Relaxed structures from a DFT study of the aqueous cleavage of the Hf-N bond of Hf(OH)3-NHHf(OH)3 (a cluster model of the oxidised surface of a nitride of Hf) by water; 3 further explicit waters, hydrolysis

They can include metastable forms and fragments. Learned potentials proposed many of the starting structures.

The reactants' complex (15 H, 2 Hf, 1 N and 10 O atoms, singlet), relaxed in B3LYP-D4 in a continuum of water:
28
pbc="F F F"
O 2.141 -0.902 -0.908
Hf 1.775 -0.136 1.001
O 3.564 0.453 1.632
O 0.423 0.579 2.411
N 0.803 1.424 -0.278
Hf -1.273 1.117 -1.251
O -1.865 2.933 -0.621
O -1.685 0.191 0.813
O -0.353 -0.92 -1.713
O 1.209 -2.031 1.566
O -0.684 1.663 -3.098
O -3.079 0.305 -1.676
O -1.167 -2.459 0.385
H 2.571 -1.768 -0.961
H 3.844 0.544 2.554
H 0.444 1.518 2.646
H 1.429 1.654 -1.057
H -1.313 3.685 -0.37
H -1.719 -0.794 0.766
H 0.64 -0.967 -1.537
H 1.109 -2.196 2.516
H -0.731 -1.617 -1.124
H 0.724 2.289 0.267
H -0.342 1.061 -3.772
H -1.554 -3.334 0.539
H -3.629 -0.244 -1.101
H -0.29 -2.435 0.863
H -0.991 0.386 1.509

The products' complex (15 H, 2 Hf, 1 N and 10 O atoms, singlet), relaxed in B3LYP-D4 in a continuum of water:
28
pbc="F F F"
O 1.468 1.681 0.437
Hf 2.103 0.274 -0.794
O 0.647 0.56 -2.226
O 1.339 -1.578 -0.371
N 3.734 -0.407 0.803
Hf -2.49 0.204 0.73
O -3.924 -0.714 -0.408
O -1.629 1.212 -1.15
O -1.251 -1.524 -0.078
O 3.692 0.861 -1.87
O -3.121 -0.648 2.472
O -3.44 1.979 0.954
O -0.69 0.656 1.681
H 0.651 1.406 0.942
H 0.553 -0.007 -3.005
H 1.786 -2.276 0.127
H 3.319 -0.716 1.687
H -3.935 -1.605 -0.778
H -1.66 2.179 -1.182
H 4.319 -1.181 0.473
H -0.244 -1.554 -0.165
H -1.614 -2.049 -0.807
H 4.376 0.358 1.034
H -3.957 -1.134 2.493
H 4.551 0.425 -1.952
H -3.552 2.644 0.261
H -0.275 0.017 2.276
H -0.755 0.937 -1.586

A reactant or product on its own (4 H, 1 Hf and 4 O atoms, singlet), relaxed in B3LYP-D4 in a continuum of water:
9
pbc="F F F"
O -0.602 1.432 -1.237
Hf 0.009 -0.006 -0.007
O -0.346 -1.819 -0.743
O -0.969 0.046 1.724
O 1.954 0.319 0.251
H -1.463 1.875 -1.214
H -0.502 -2.042 -1.672
H -0.711 0.555 2.506
H 2.63 -0.36 0.392
